Relaxed crystal structures

TlTaW2Te6 (P-62m), relaxed in r2SCAN+rVV10:
{"group": "P-62m", "cell": {"a": 6.248, "c": 8.829}, "sites": [["Tl", "1b", 0, 0, 0.5], ["Ta", "1a", 0, 0, 0], ["W", "2c", "1/3", "2/3", 0], ["Te", "6i", 0.3415, 0, 0.2022]]}

Tl2TiW2Se6 (P-62m), relaxed in r2SCAN+rVV10:
{"group": "P-62m", "cell": {"a": 5.899, "c": 8.413}, "sites": [["Tl", "2d", "1/3", "2/3", 0.5], ["Ti", "1a", 0, 0, 0], ["W", "2c", "1/3", "2/3", 0], ["Se", "6i", 0.3325, 0, 0.1925]]}

Cs2W3Mo3Te6 (P-6), relaxed in r2SCAN+rVV10:
{"group": "P-6", "cell": {"a": 10.171, "c": 4.573}, "sites": [["Cs", "1c", "1/3", "2/3", 0], ["Cs", "1f", "2/3", "1/3", 0.5], ["W", "3j", 0.137, 0.1589, 0], ["Mo", "3k", 0.1614, 0.0224, 0.5], ["Te", "3j", 0.3448, 0.0481, 0], ["Te", "3k", 0.2951, 0.3431, 0.5]]}

Cs2W3Mo3Te3Se3 (P-6), relaxed in r2SCAN+rVV10:
{"group": "P-6", "cell": {"a": 9.933, "c": 4.526}, "sites": [["Cs", "1c", "1/3", "2/3", 0], ["Cs", "1f", "2/3", "1/3", 0.5], ["W", "3j", 0.1397, 0.1623, 0], ["Mo", "3k", 0.1655, 0.0231, 0.5], ["Se", "3j", 0.3286, 0.047, 0], ["Te", "3k", 0.3022, 0.3519, 0.5]]}

Cs2W3Mo3Se3S3 (P-6), relaxed in r2SCAN+rVV10:
{"group": "P-6", "cell": {"a": 9.45, "c": 4.44}, "sites": [["Cs", "1c", "1/3", "2/3", 0], ["Cs", "1f", "2/3", "1/3", 0.5], ["W", "3j", 0.1478, 0.1717, 0], ["Mo", "3k", 0.1724, 0.0242, 0.5], ["Se", "3j", 0.3465, 0.0504, 0], ["S", "3k", 0.2789, 0.3266, 0.5]]}

Cs2W3Mo3Se6 (P-6), relaxed in r2SCAN+rVV10:
{"group": "P-6", "cell": {"a": 9.587, "c": 4.475}, "sites": [["Cs", "1c", "1/3", "2/3", 0], ["Cs", "1f", "2/3", "1/3", 0.5], ["W", "3j", 0.1448, 0.1686, 0], ["Mo", "3k", 0.1707, 0.0242, 0.5], ["Se", "3j", 0.3414, 0.05, 0], ["Se", "3k", 0.2902, 0.3401, 0.5]]}

Rb2W3Mo3Te3Se3 (P-6), relaxed in r2SCAN:
{"group": "P-6", "cell": {"a": 9.827, "c": 4.531}, "sites": [["Rb", "1c", "1/3", "2/3", 0], ["Rb", "1f", "2/3", "1/3", 0.5], ["W", "3j", 0.1406, 0.1656, 0], ["Mo", "3k", 0.1671, 0.0256, 0.5], ["Te", "3j", 0.36, 0.054, 0], ["Se", "3k", 0.281, 0.3326, 0.5]]}

Rb2W3Mo3Te3Se3 (P-6), relaxed in r2SCAN+rVV10:
{"group": "P-6", "cell": {"a": 9.644, "c": 4.519}, "sites": [["Rb", "1c", "1/3", "2/3", 0], ["Rb", "1f", "2/3", "1/3", 0.5], ["W", "3j", 0.1429, 0.1689, 0], ["Mo", "3k", 0.1704, 0.0266, 0.5], ["Te", "3j", 0.3662, 0.056, 0], ["Se", "3k", 0.2854, 0.3393, 0.5]]}

Cs2W3Mo3Te3Se3 (P-6), relaxed in vdW-DF-cx:
{"group": "P-6", "cell": {"a": 9.875, "c": 4.514}, "sites": [["Cs", "1c", "1/3", "2/3", 0], ["Cs", "1f", "2/3", "1/3", 0.5], ["W", "3j", 0.1419, 0.1644, 0], ["Mo", "3k", 0.1659, 0.023, 0.5], ["Te", "3j", 0.3551, 0.0498, 0], ["Se", "3k", 0.2819, 0.3283, 0.5]]}
